Relaxed crystal structures

W2O5 (C2/c), relaxed in r2SCAN:
{"group": "C2/c", "cell": {"a": 12.784, "b": 4.822, "c": 5.415, "beta": 101.72}, "sites": [["W", "8f", 0.1421, 0.2478, 0.2916], ["O", "4e", 0, 0.1285, 0.25], ["O", "8f", 0.1132, 0.4569, 1.0006], ["O", "8f", 0.2942, 0.4349, 0.3614]]}

W2O5 (P-1), relaxed in r2SCAN:
{"group": "P-1", "cell": {"a": 6.866, "b": 4.881, "c": 5.401, "alpha": 91.48, "beta": 103.95, "gamma": 68.15}, "sites": [["W", "2i", 0.3277, 0.0967, 0.3209], ["W", "2i", 0.2524, 0.6275, 0.8064], ["O", "2i", 0.0194, 0.1057, 0.2569], ["O", "2i", 0.2266, 0.3508, 0.0042], ["O", "2i", 0.2253, 0.4375, 0.5069], ["O", "2i", 0.6073, 0.1521, 0.3464], ["O", "2i", 0.5894, 0.2662, 0.868]]}

W3O7 (P3), relaxed in r2SCAN:
{"group": "P3", "cell": {"a": 7.44, "c": 4.73}, "sites": [["W", "3d", 0.4491, 0.1573, 0], ["W", "3d", 0.6154, 0.8675, 0.4901], ["O", "1c", "2/3", "1/3", 0.2935], ["O", "1b", "1/3", "2/3", 0.6556], ["O", "3d", 0.9221, 0.5396, 0.7455], ["O", "3d", 0.09, 0.4778, 0.2604], ["O", "3d", 0.2564, 0.1984, 0.2446], ["O", "3d", 0.7454, 0.7914, 0.7386]]}

W5O12 (Aem2), relaxed in r2SCAN:
{"group": "Aem2", "cell": {"a": 4.755, "b": 17.248, "c": 9.727}, "sites": [["W", "4c", 0.2375, 0.25, 0.362], ["W", "8d", 0.2306, 0.1763, 0.1317], ["W", "8d", 0.2515, 0.0762, 0.8611], ["O", "8d", 0.4198, 0.09, 0.028], ["O", "4c", 0.4931, 0.25, 0.0336], ["O", "4b", 0.5, 0, 0.2935], ["O", "8d", 0.4797, 0.1617, 0.2932], ["O", "4c", 0.9415, 0.25, 0.2063], ["O", "8d", -0.0297, 0.0984, 0.2118], ["O", "4a", 0, 0, 0.9237], ["O", "8d", 0.019, 0.1688, 0.9495]]}

W5O12 (P21), relaxed in r2SCAN:
{"group": "P2_1", "cell": {"a": 11.229, "b": 4.655, "c": 7.516, "beta": 102.92}, "sites": [["W", "2a", 0.8004, 0.0145, 0.8452], ["W", "2a", 0.0322, 0, 0.8152], ["W", "2a", 0.8766, -0.025, 0.5054], ["W", "2a", 0.4505, 0.0095, 0.1429], ["W", "2a", 0.3713, -0.0195, 0.5297], ["O", "2a", 0.8314, 0.2392, 0.044], ["O", "2a", 0.067, 0.2478, 0.0419], ["O", "2a", 0.3222, 0.2536, 0.0777], ["O", "2a", 0.5591, 0.2425, 0.0479], ["O", "2a", 0.891, 0.2791, 0.7113], ["O", "2a", 0.1349, 0.2323, 0.7085], ["O", "2a", 0.4221, 0.2256, 0.7173], ["O", "2a", 0.6554, 0.283, 0.7168], ["O", "2a", 0.9803, 0.2251, 0.3958], ["O", "2a", 0.2522, 0.2662, 0.3987], ["O", "2a", 0.4932, 0.2039, 0.3947], ["O", "2a", 0.7365, 0.2514, 0.3991]]}

WO3 (Pnma), relaxed in r2SCAN:
{"group": "Pbnm", "cell": {"a": 3.786, "b": 14.682, "c": 3.724}, "sites": [["W", "4c", 0.0352, 0.1017, 0.25], ["O", "4c", 0.02, 0.2161, 0.25], ["O", "4c", 0.5119, 0.0828, 0.25], ["O", "4c", 0.498, 0.4342, 0.25]]}
